Relaxed structures from a DFT study of these cases:
- an O vacancy with 2 N in place of 2 O beside it near the interface of amorphous Al2O3 on amorphous InGa3Zn2O8
- an O vacancy near the interface of amorphous Al2O3 on amorphous InGa3Zn2O8

They can include metastable forms and reference structures, such as a clean host or a free molecule. Learned potentials proposed many of the starting structures, and made any amorphous part.

A periodic cell (Al52Ga30In10N2O155Zn20, charge +2), relaxed in r2SCAN:
269
Lattice="11 0 0 0 11 0 0 0 25.3497" pbc="T T T"
O 7.877 9.418 0.241
Ga 8.38 3.922 0.268
O 0.31 9.92 0.286
In 2.52 3.905 0.501
Zn 3.651 0.67 0.704
O 5.593 7.198 0.705
Zn 7.597 0.381 0.753
Ga 9.599 9.107 0.935
Ga 5.549 5.239 1.014
Ga 3.467 7.347 1.016
O 5.819 3.209 1.238
O 3.694 5.473 1.202
O 8.97 5.457 1.224
O 1.537 7.737 1.213
In 0.002 6.205 1.304
O 3.03 2.275 1.704
O 8.965 2.816 1.651
Zn 10.906 2.867 1.712
O 3.322 10.087 1.736
O 0.389 0.996 1.776
Zn 1.465 9.703 1.905
O 8.989 10.567 2.148
O 6.269 0.372 2.199
O 0.813 4.436 2.335
O 9.853 7.812 2.335
Ga 6.02 2.112 2.657
O 6.002 5.515 2.849
Zn 8.303 6.398 2.82
O 3.934 7.798 2.815
O 7.248 7.986 3.118
Ga 10.307 0.375 3.151
Zn 8.667 3.686 3.31
Ga 5.618 7.286 3.414
Ga 2.821 1.99 3.478
Ga 3.854 9.83 3.465
In 7.268 10.003 3.455
O 0.379 9.822 3.596
O 4.631 2.558 3.903
O 0.895 6.685 3.856
O 7.251 2.469 3.993
Zn 4.754 4.598 3.958
Ga 10.691 8.078 3.967
Ga 1.243 4.779 4.097
O 2.885 0.32 4.152
O 9.988 1.82 4.285
Zn 2.741 7.109 4.301
O 8.7 5.23 4.378
O 5.413 9.699 4.418
O 1.737 2.914 4.6
O 3.069 5.199 4.729
O 2.919 8.868 5.049
O 8.592 10.656 4.95
Zn 1.598 10.328 5.117
Ga 8.29 1.498 5.217
O 5.154 7.163 5.234
Ga 5.463 2.458 5.6
O 9.994 7.979 5.638
O 5.859 4.27 5.694
Zn 10.714 2.842 5.829
O 0.48 4.657 5.835
Ga 4.573 8.778 5.997
O 6.622 1.145 6.154
In 7.777 4.929 6.281
O 8.76 2.826 6.515
In 2.424 3.847 6.543
Zn 4.758 5.845 6.526
Zn 10.644 6.268 6.543
O 0.5 10.286 6.647
In 9.017 9.51 6.679
O 4.019 2.416 6.774
O 4.453 10.357 7.003
O 6.999 9.107 7.231
Ga 6.225 10.761 7.341
O 0.954 2.397 7.41
O 1.234 7.024 7.385
O 9.12 5.764 7.571
Zn 1.543 0.53 7.674
Ga 0.77 8.72 7.678
O 6.258 5.989 7.782
O 3.578 5.06 7.855
O 4.133 7.934 7.858
O 8.807 0.177 8.052
In 7.979 2.091 8.439
Ga 4.395 1.863 8.482
O 10.056 8.825 8.481
O 6.053 1.064 8.71
Zn 2.683 6.657 8.651
Ga 3.781 9.693 8.689
O 1.943 9.467 8.835
O 3.088 0.677 8.887
In 6.13 7.786 8.855
O 7.09 3.877 8.957
Ga 5.439 4.766 9.036
Ga 0.32 2.635 9.14
Zn 8.759 4.948 9.261
O 9.617 3.127 9.534
O 0.162 0.814 9.692
O 4.457 3.235 9.714
O 5.37 9.594 9.669
O 1.458 3.899 9.85
Ga 9.542 10.828 9.751
Ga 9.486 7.851 9.909
O 7.708 7.573 10.191
O 5.141 6.129 10.293
Zn 1.779 10.951 10.296
Zn 6.266 0.1 10.514
O 8.152 0.879 10.54
O 9.872 6.151 10.518
O 1.892 6.807 10.531
Ga 2.969 3.3 10.768
O 9.832 9.405 11.009
O 2.852 9.717 11.246
In 0.617 5.286 11.289
O 2.376 1.682 11.445
In 9.139 2.494 11.6
Zn 7.944 6.311 11.665
O 8.088 4.305 11.836
Ga 2.197 8.138 11.753
O 5.234 0.643 12.048
Ga 4.524 6.017 11.993
O 3.241 4.625 12.067
O 0.003 3.382 12.252
Zn 3.493 0.074 12.434
O 10.217 0.949 12.687
Ga 0.989 1.59 12.725
O 3.643 7.448 12.796
Ga 9.996 9.182 12.839
O 6.35 6.036 12.869
O 0.664 8.253 12.935
Al 7.087 3.977 13.229
O 8.523 7.813 13.217
O 5.484 3.25 13.257
Ga 6.079 1.421 13.431
O 0.283 5.586 13.402
O 1.827 0.06 13.463
O 7.826 2.184 13.489
Zn 3.642 3.619 13.685
O 1.768 2.78 13.976
Al 0.322 3.897 14.037
Ga 7.115 8.733 14.096
O 6.783 10.505 14.055
N 7.121 5.597 14.192
Al 0.642 7.058 14.275
Ga 9.254 1.069 14.372
O 9.664 10.105 14.399
Al 3.762 7.591 14.6
O 4.138 5.788 14.928
O 5.683 7.776 14.932
O 10.187 2.651 14.958
Al 8.685 6.711 15.008
O 3.369 9.369 15.033
Al 2 10.563 15.107
O 2.109 6.969 15.163
O 5.58 1.451 15.286
O 10.297 7.497 15.287
Al 5.778 5.819 15.515
Al 6.61 0.1 15.748
O 3.433 3.545 15.68
Al 2.56 5.32 15.843
O 8.053 8.351 15.802
Al 1.854 2.702 15.879
N 0.866 4.337 15.873
O 8.31 0.526 16.032
O 8.927 5.236 16.036
Al 9.967 9.15 15.956
O 0.681 9.818 16.043
O 2.317 1.026 16.054
Al 4.919 2.791 16.254
O 5.986 4.164 16.307
Al 10.022 3.804 16.389
O 5.757 9.853 16.569
Al 4.083 9.435 16.66
Al 6.413 8.173 16.783
O 8.347 3.016 16.969
O 6.716 6.396 16.998
Al 7.527 4.589 17.086
O 4.287 7.766 17.113
Al 8.204 1.416 17.579
O 2.713 5.474 17.598
O 2.981 10.27 17.628
O 4.431 2.043 17.733
O 1.706 2.633 17.832
Al 1.225 9.727 17.761
Al 2.818 1.076 17.987
O 10.263 9.217 18.046
O 6.706 0.694 18.201
O 10.473 3.57 18.192
Al 1.31 4.475 18.237
Al 3.038 7.112 18.193
O 1.531 8.057 18.209
O 6.974 8.524 18.428
O 0.168 5.824 18.463
O 1.045 0.302 18.63
O 9.573 0.957 18.563
Al 0.12 1.938 18.672
O 7.855 4.945 18.778
Al 7.426 6.823 18.895
Al 10.89 7.515 18.945
Al 9.623 5.153 19.114
O 9.155 6.983 19.166
Al 5.285 1.642 19.25
Al 6.53 10.106 19.329
Al 9.606 10.33 19.352
O 3.564 0.957 19.708
O 4.898 9.408 19.676
O 3.603 6.877 19.825
O 6.102 6.409 20.032
O 6.141 3.036 20.13
O 1.936 4.384 20.057
O 8.1 10.115 20.181
O 0.631 1.966 20.351
Al 1.125 0.195 20.532
O 5.961 0.566 20.558
O 2.22 9.771 20.581
Al 6.105 4.758 20.695
O 0.383 7.494 20.655
Al 5.086 7.866 20.655
Al 3.891 10.46 20.703
O 9.943 4.715 20.759
Al 3.025 5.581 20.846
O 10.576 10.364 20.786
Al 1.45 3.152 21.284
O 4.413 4.63 21.423
Al 6.724 1.899 21.506
Al 0.205 5.884 21.634
Al 1.873 8.204 21.565
O 6.446 8.56 21.598
O 3.752 8.312 21.89
Al 7.753 9.611 21.869
O 8.388 2.413 22.017
O 1.962 6.336 22.016
O 7.28 4.94 22.07
Al 8.972 4.287 22.218
O 1.159 0.398 22.314
O 2.798 2.492 22.272
O 4.079 0.002 22.468
O 0.6 4.098 22.465
Al 10.753 10.205 22.627
Al 4.215 3.436 22.734
O 9.222 9.1 22.726
O 7.23 0.141 22.837
O 5.736 2.539 22.847
O 9.866 6.101 22.776
Al 2.626 0.861 23.07
O 0.932 8.845 23.051
O 5.097 6.414 23.36
Al 8.564 1.38 23.483
Al 6.674 5.817 23.51
Al 4.314 7.938 23.5
Al 5.513 10.836 23.544
Al 9.331 7.528 23.584
O 10.07 0.509 23.887
O 9.363 3.844 23.988
Al 0.13 4.011 24.13
O 7.673 7.153 24.099
O 5.488 9.172 24.146
O 4.12 3.513 24.48
O 2.982 8.026 24.649
O 2.208 0.586 24.722
Al 5.79 2.639 24.799
Al 1.154 8.396 24.803
O 5.211 0.904 24.906
O 7.618 1.956 24.878
O 6.709 4.61 24.864
O 10.358 7.73 25.014
O 0.588 2.621 25.113
O 0.997 5.209 25.058
Al 6.663 8.242 25.11
Al 0.495 0.773 25.253

A periodic cell (Al52Ga30In10N2O155Zn20, charge +2), relaxed in r2SCAN:
269
Lattice="11 0 0 0 11 0 0 0 25.3497" pbc="T T T"
Ga 8.374 3.87 0.244
O 7.896 9.385 0.23
O 0.315 9.916 0.303
In 2.539 3.912 0.445
Zn 7.595 0.341 0.719
Zn 3.644 0.672 0.719
O 5.622 7.176 0.675
Ga 9.618 9.103 0.924
Ga 5.568 5.231 0.972
Ga 3.468 7.341 1.03
O 8.972 5.441 1.124
O 5.832 3.204 1.223
O 3.711 5.466 1.185
In 0.003 6.199 1.242
O 1.548 7.734 1.211
O 9.011 2.787 1.618
O 3.028 2.299 1.675
Zn 10.951 2.878 1.713
O 3.332 10.08 1.733
O 0.406 1 1.805
Zn 1.477 9.71 1.921
O 9.011 10.565 2.138
O 6.281 0.354 2.164
O 0.81 4.479 2.305
O 9.87 7.79 2.299
Ga 6.033 2.088 2.63
Zn 8.311 6.386 2.721
O 6.029 5.507 2.809
O 3.968 7.809 2.804
O 7.274 7.986 3.068
Ga 10.305 0.39 3.171
Zn 8.699 3.616 3.279
Ga 2.812 2.016 3.446
Ga 5.65 7.275 3.365
In 7.305 10.002 3.423
Ga 3.892 9.858 3.457
O 0.389 9.835 3.602
O 0.977 6.749 3.849
O 4.637 2.547 3.859
Zn 4.752 4.573 3.87
Ga 10.714 8.077 3.92
O 7.26 2.435 3.97
Ga 1.269 4.849 4.045
O 2.898 0.351 4.115
O 9.969 1.853 4.303
O 8.742 5.214 4.255
Zn 2.804 7.165 4.358
O 5.463 9.79 4.398
O 1.734 2.965 4.549
O 3.11 5.229 4.684
O 8.613 10.675 4.936
O 3.016 8.931 5.059
Zn 1.648 10.347 5.102
O 5.233 7.231 5.192
Ga 8.272 1.505 5.251
O 9.95 7.958 5.547
Ga 5.452 2.44 5.561
O 5.875 4.256 5.611
Zn 10.651 2.967 5.805
O 0.482 4.732 5.765
Ga 4.722 8.887 5.983
In 7.794 4.98 6.108
O 6.629 1.186 6.196
Zn 4.812 5.849 6.391
O 8.715 2.874 6.534
In 2.398 3.894 6.473
Zn 10.685 6.343 6.535
In 8.986 9.472 6.619
O 0.55 10.322 6.629
O 3.974 2.448 6.693
O 4.561 10.466 7.026
O 6.956 9.087 7.157
O 1.336 7.057 7.312
O 0.854 2.563 7.413
O 9.144 5.703 7.449
Ga 6.354 10.817 7.478
Zn 1.369 0.699 7.64
Ga 0.86 8.756 7.636
O 3.605 5.094 7.722
O 6.299 5.937 7.696
O 4.201 8.042 7.766
O 8.554 0.176 8.054
O 10.093 8.701 8.238
Ga 4.299 1.869 8.392
In 7.872 2.28 8.473
Zn 2.826 6.756 8.569
Ga 3.799 9.775 8.643
O 5.98 1.194 8.742
O 2.981 0.692 8.787
In 6.11 7.793 8.78
Ga 5.263 4.783 8.917
O 1.982 9.374 8.919
Ga 0.126 2.781 9.133
Zn 8.338 5.302 9.115
O 6.909 3.954 9.277
O 0.073 0.902 9.503
O 4.269 3.25 9.624
O 9.463 3.354 9.585
Ga 9.399 0.056 9.746
Ga 9.506 7.933 9.747
O 5.424 9.691 9.662
O 1.377 3.902 9.883
O 4.787 6.285 9.928
O 7.808 7.207 9.86
Zn 1.713 0.017 10.209
O 8.054 1.133 10.505
O 10.08 6.358 10.526
Zn 6.13 0.319 10.59
O 2.152 6.875 10.574
O 9.723 9.52 10.738
Ga 2.875 3.214 10.78
In 0.755 5.377 11.192
O 2.839 9.87 11.26
O 2.234 1.623 11.432
Ga 4.066 6.334 11.592
In 8.807 2.819 11.655
Zn 8.48 6.481 11.734
Ga 2.001 8.369 11.716
O 5.109 1.138 12.038
O 3.13 4.661 11.981
O 10.757 3.085 12.321
O 7.962 4.722 12.298
Zn 3.508 0.203 12.488
O 5.818 6.693 12.468
O 10.234 0.499 12.58
Ga 9.869 9.524 12.641
Ga 0.872 1.403 12.746
O 8.379 8.152 12.71
O 3.291 7.527 12.813
O 0.428 8.268 12.782
Al 6.551 5.233 13.222
O 0.258 5.404 13.214
O 7.832 1.845 13.288
Ga 6.022 2.027 13.345
Ga 6.636 8.319 13.289
O 5.514 3.812 13.43
O 1.877 10.955 13.567
Zn 3.557 3.901 13.7
O 6.233 10.03 13.708
O 1.678 2.681 13.927
Al 0.182 3.73 13.982
Al 0.377 6.939 14.014
Ga 9.111 0.917 14.327
O 9.54 10.041 14.411
Al 3.304 7.463 14.55
N 7.019 6.146 14.819
O 10.049 2.447 14.988
O 6.25 7.498 15.009
O 5.458 1.492 15.092
O 4.026 5.897 15.055
O 1.761 6.796 15.066
O 10.095 7.291 15.091
O 3.316 9.135 15.157
Al 1.997 10.428 15.221
Al 6.32 10.875 15.241
O 3.339 3.529 15.625
Al 9.984 9 15.742
O 7.91 0.399 15.837
Al 1.776 2.608 15.822
N 0.694 4.191 15.799
Al 8.576 6.636 15.786
Al 2.295 5.237 15.862
O 2.26 0.944 16.084
Al 5.48 6.035 16.129
O 0.624 9.641 16.099
Al 4.839 2.78 16.254
Al 9.923 3.589 16.447
O 8.447 8.368 16.358
O 8.896 5.075 16.53
O 5.743 9.704 16.452
O 5.763 4.271 16.658
Al 4.11 9.172 16.774
O 8.136 2.791 17.02
Al 6.837 8.404 16.98
O 4.31 7.447 17.123
Al 7.409 4.349 17.349
O 6.824 6.557 17.306
Al 7.998 1.119 17.482
O 2.619 5.315 17.591
O 2.938 10.114 17.572
O 4.393 1.914 17.683
O 1.632 2.564 17.811
Al 1.168 9.562 17.864
Al 2.764 0.959 17.962
O 10.348 3.416 18.233
Al 3.009 6.909 18.242
O 1.564 7.875 18.21
O 6.611 0.526 18.392
O 9.517 0.749 18.374
Al 1.299 4.321 18.384
O 10.428 9.076 18.415
O 1.052 0.221 18.622
Al 0.037 1.788 18.637
O 0.168 5.67 18.572
O 7.075 8.616 18.683
Al 10.895 7.393 19.036
O 7.685 4.768 19.054
Al 9.572 5.008 19.139
Al 7.406 6.85 19.051
Al 5.243 1.498 19.241
O 9.139 6.809 19.17
Al 9.595 10.268 19.438
O 4.784 9.32 19.624
O 3.494 0.871 19.686
Al 6.49 10.027 19.663
O 3.608 6.746 19.85
O 6.102 2.876 20.136
O 1.99 4.27 20.113
O 6.099 6.415 20.154
O 0.593 1.906 20.312
O 8.131 10.299 20.359
Al 1.135 0.148 20.536
Al 6.238 4.657 20.574
O 2.187 9.696 20.598
O 5.779 0.451 20.699
O 0.371 7.388 20.738
Al 5.029 7.823 20.657
Al 3.869 10.404 20.727
O 9.956 4.626 20.791
Al 3.076 5.474 20.918
O 10.578 10.378 20.861
Al 1.456 3.025 21.301
O 4.502 4.551 21.403
O 6.428 8.747 21.424
Al 6.7 1.786 21.518
Al 1.859 8.138 21.599
Al 0.235 5.771 21.679
O 3.742 8.264 21.898
O 8.374 2.342 21.982
O 7.309 4.866 22.047
Al 7.791 9.645 21.971
O 1.996 6.254 22.056
Al 8.96 4.163 22.199
O 1.172 0.412 22.321
O 2.839 2.428 22.27
O 0.635 4.005 22.471
O 4.028 10.91 22.525
Al 4.263 3.373 22.7
Al 10.774 10.208 22.659
O 9.25 9.06 22.77
O 7.235 0.138 22.909
O 5.754 2.453 22.871
O 9.918 5.998 22.851
Al 2.631 0.826 23.105
O 0.955 8.839 23.073
O 5.133 6.422 23.308
Al 8.597 1.424 23.51
Al 6.688 5.771 23.454
Al 4.321 7.919 23.509
Al 9.373 7.465 23.582
Al 5.498 10.824 23.553
O 10.079 0.507 23.917
O 9.366 3.681 23.952
O 7.685 7.128 24.028
Al 0.124 3.975 24.119
O 5.534 9.139 24.102
O 4.142 3.505 24.449
O 3.005 8.022 24.662
O 2.197 0.562 24.75
Al 5.788 2.608 24.796
O 6.718 4.588 24.827
Al 1.177 8.401 24.817
O 5.199 0.878 24.925
O 7.609 1.948 24.898
O 1.002 5.192 25.014
O 10.386 7.718 25.01
O 0.61 2.612 25.126
Al 6.695 8.205 25.076
Al 0.494 0.77 25.281

A periodic cell (Al52Ga30In10N2O155Zn20, charge +2), relaxed in r2SCAN:
269
Lattice="11 0 0 0 11 0 0 0 25.3497" pbc="T T T"
Ga 8.37 3.893 0.247
O 7.894 9.387 0.226
O 0.304 9.908 0.302
In 2.524 3.898 0.45
Zn 7.606 0.342 0.729
Zn 3.628 0.668 0.7
O 5.605 7.175 0.681
Ga 9.606 9.091 0.941
Ga 5.553 5.223 0.963
Ga 3.443 7.328 1.017
O 5.818 3.195 1.217
O 3.697 5.457 1.184
O 8.951 5.457 1.16
O 1.529 7.726 1.206
In 10.991 6.193 1.257
O 8.987 2.816 1.63
O 3.008 2.285 1.677
Zn 10.93 2.862 1.726
O 3.299 10.102 1.749
O 0.384 0.985 1.801
Zn 1.451 9.69 1.93
O 9.004 10.558 2.139
O 6.277 0.34 2.161
O 0.788 4.467 2.324
O 9.869 7.786 2.333
Ga 6.033 2.075 2.621
O 6.023 5.505 2.795
Zn 8.308 6.387 2.776
O 3.952 7.812 2.781
O 7.261 7.995 3.047
Ga 10.3 0.364 3.187
Zn 8.67 3.649 3.299
Ga 5.638 7.279 3.327
In 7.298 10.005 3.446
Ga 2.806 2.001 3.451
Ga 3.863 9.874 3.467
O 0.378 9.809 3.626
O 0.973 6.731 3.848
O 4.635 2.527 3.855
Zn 4.769 4.551 3.863
O 7.267 2.418 3.954
Ga 10.702 8.051 3.972
Ga 1.26 4.844 4.066
O 2.853 0.345 4.151
O 9.989 1.847 4.296
O 8.713 5.222 4.321
Zn 2.802 7.156 4.314
O 5.442 9.78 4.389
O 1.747 2.979 4.553
O 3.134 5.232 4.703
O 8.656 10.653 4.924
O 2.999 8.912 5.045
Zn 1.62 10.307 5.146
Ga 8.293 1.488 5.233
O 5.226 7.232 5.163
Ga 5.471 2.433 5.555
O 5.886 4.245 5.598
O 9.984 7.92 5.628
Zn 10.662 2.949 5.813
O 0.49 4.727 5.8
Ga 4.695 8.873 5.975
O 6.639 1.149 6.143
In 7.795 4.963 6.215
Zn 4.771 5.84 6.327
O 8.73 2.861 6.506
In 2.418 3.858 6.483
O 4.012 2.441 6.712
Zn 10.672 6.287 6.665
In 9.047 9.484 6.666
O 0.536 10.258 6.688
O 4.538 10.459 6.995
O 6.993 9.12 7.127
O 0.903 2.518 7.388
Ga 6.324 10.812 7.431
O 1.308 7.011 7.454
O 9.161 5.606 7.598
O 6.268 5.981 7.596
Zn 1.405 0.641 7.673
O 3.634 5.083 7.702
O 4.212 8.037 7.751
Ga 0.815 8.711 7.765
O 8.692 0.21 7.998
Ga 4.357 1.879 8.418
O 10.059 8.71 8.398
In 7.95 2.266 8.46
Zn 2.873 6.737 8.633
Ga 3.82 9.772 8.639
O 6.047 1.189 8.711
In 6.162 7.812 8.745
O 3.038 0.696 8.8
Ga 5.285 4.801 8.868
O 2.009 9.391 8.942
Ga 0.231 2.786 9.117
O 6.955 3.995 9.075
Zn 8.438 5.305 9.42
O 0.177 0.906 9.521
O 4.355 3.262 9.649
O 9.55 3.3 9.56
O 5.472 9.705 9.594
Ga 9.509 0.019 9.673
O 1.482 3.923 9.85
O 7.8 7.212 9.822
O 4.766 6.291 9.88
Ga 9.435 7.963 9.972
Zn 1.801 0.032 10.252
O 8.145 1.076 10.453
Zn 6.244 0.259 10.555
O 10.11 6.383 10.713
O 2.175 6.854 10.654
Ga 2.958 3.253 10.808
O 9.831 9.6 10.826
O 2.955 9.867 11.239
In 0.804 5.311 11.276
O 2.346 1.654 11.454
In 9.039 2.654 11.628
Ga 4.157 6.335 11.607
O 8.126 4.64 11.827
Ga 2.127 8.374 11.762
O 3.198 4.663 12.042
O 5.264 1.03 12.05
O 10.897 3.393 12.236
Zn 9.128 6.285 12.423
Zn 3.635 0.173 12.477
O 5.842 6.535 12.473
O 10.329 0.712 12.595
O 8.659 8.169 12.666
Ga 10.017 9.614 12.717
Ga 1.031 1.429 12.785
O 3.441 7.562 12.837
Al 6.829 5.143 12.924
O 0.582 8.411 12.852
O 7.941 1.819 13.248
Ga 6.14 1.997 13.317
O 0.112 5.638 13.335
O 5.763 3.805 13.351
O 1.995 10.979 13.536
Ga 6.884 7.966 13.588
Zn 3.881 4.164 13.782
O 6.576 9.784 13.816
O 1.582 2.689 13.986
Al 0.194 3.836 14.005
N 7.886 6.232 14.062
Al 0.571 7.157 14.134
Ga 9.196 0.999 14.369
O 9.736 10.168 14.477
Al 3.678 7.55 14.581
O 10.007 2.636 14.94
O 5.588 1.444 15.049
O 3.981 5.769 15.053
O 1.985 6.968 15.088
O 5.695 7.551 15.163
O 3.413 9.25 15.154
Al 2.086 10.482 15.194
Al 6.463 10.817 15.223
O 10.383 7.476 15.33
O 3.445 3.431 15.542
Al 8.827 6.696 15.586
Al 1.858 2.654 15.8
N 0.766 4.275 15.818
Al 2.296 5.361 15.848
O 8.02 0.451 15.858
Al 10.019 9.145 15.945
O 2.333 0.98 16.09
O 8.341 8.372 16.099
O 0.725 9.765 16.097
Al 4.928 2.738 16.19
Al 5.289 6.086 16.238
Al 9.942 3.688 16.437
O 5.802 4.303 16.505
O 8.962 5.199 16.507
O 5.774 9.827 16.519
Al 6.732 8.322 16.762
Al 4.153 9.246 16.772
O 8.164 2.914 16.99
O 6.804 6.467 17.185
O 4.236 7.487 17.174
Al 7.42 4.505 17.252
Al 8.041 1.243 17.456
O 2.635 5.367 17.586
O 3.002 10.156 17.637
O 4.455 1.963 17.663
O 1.665 2.595 17.802
Al 1.232 9.642 17.817
Al 2.817 1.013 17.943
O 10.393 3.468 18.206
O 1.513 7.957 18.231
O 10.329 9.142 18.165
Al 1.288 4.361 18.334
Al 2.939 6.968 18.276
O 6.663 0.624 18.355
O 9.528 0.828 18.379
O 0.166 5.727 18.548
O 7.001 8.589 18.496
O 1.06 0.25 18.619
Al 0.071 1.834 18.622
O 7.695 4.827 18.994
Al 7.38 6.87 18.954
Al 10.862 7.448 18.976
Al 9.56 5.068 19.107
O 9.119 6.881 19.122
Al 5.275 1.571 19.225
Al 6.505 10.09 19.431
Al 9.584 10.291 19.356
O 3.537 0.937 19.668
O 4.849 9.348 19.665
O 3.561 6.796 19.869
O 6.113 2.929 20.137
O 1.964 4.301 20.092
O 6.063 6.428 20.063
O 0.589 1.923 20.307
O 8.099 10.156 20.253
Al 1.126 0.16 20.516
O 5.829 0.474 20.642
Al 6.228 4.702 20.56
O 2.228 9.742 20.593
O 0.354 7.452 20.685
Al 5.037 7.835 20.674
Al 3.911 10.474 20.701
O 9.931 4.672 20.758
O 10.569 10.354 20.786
Al 3.045 5.498 20.911
Al 1.432 3.062 21.286
O 4.48 4.586 21.405
Al 6.697 1.818 21.509
Al 0.196 5.824 21.636
Al 1.861 8.165 21.575
O 6.425 8.585 21.57
O 3.731 8.251 21.911
Al 7.753 9.604 21.912
O 8.37 2.361 21.993
O 7.295 4.902 22.033
O 1.945 6.277 22.032
Al 8.962 4.212 22.198
O 1.143 0.406 22.299
O 2.809 2.449 22.262
O 0.584 4.022 22.455
O 4.039 10.945 22.5
Al 10.749 10.198 22.621
Al 4.244 3.389 22.695
O 9.229 9.072 22.733
O 9.881 6.045 22.803
O 7.223 0.123 22.861
O 5.74 2.468 22.86
Al 2.608 0.831 23.078
O 0.935 8.842 23.055
O 5.103 6.406 23.368
Al 8.568 1.381 23.489
Al 6.678 5.784 23.46
Al 4.312 7.927 23.519
Al 5.495 10.825 23.549
Al 9.345 7.491 23.576
O 10.065 0.492 23.894
O 9.351 3.76 23.964
Al 0.114 3.973 24.117
O 7.673 7.129 24.055
O 5.503 9.153 24.137
O 4.126 3.503 24.447
O 2.183 0.561 24.727
O 2.983 8.025 24.659
Al 5.782 2.609 24.788
O 6.708 4.585 24.825
Al 1.154 8.401 24.805
O 5.189 0.883 24.915
O 7.609 1.933 24.883
O 0.99 5.185 25.023
O 10.364 7.716 25.008
O 0.583 2.602 25.122
Al 6.681 8.214 25.089
Al 0.479 0.758 25.273
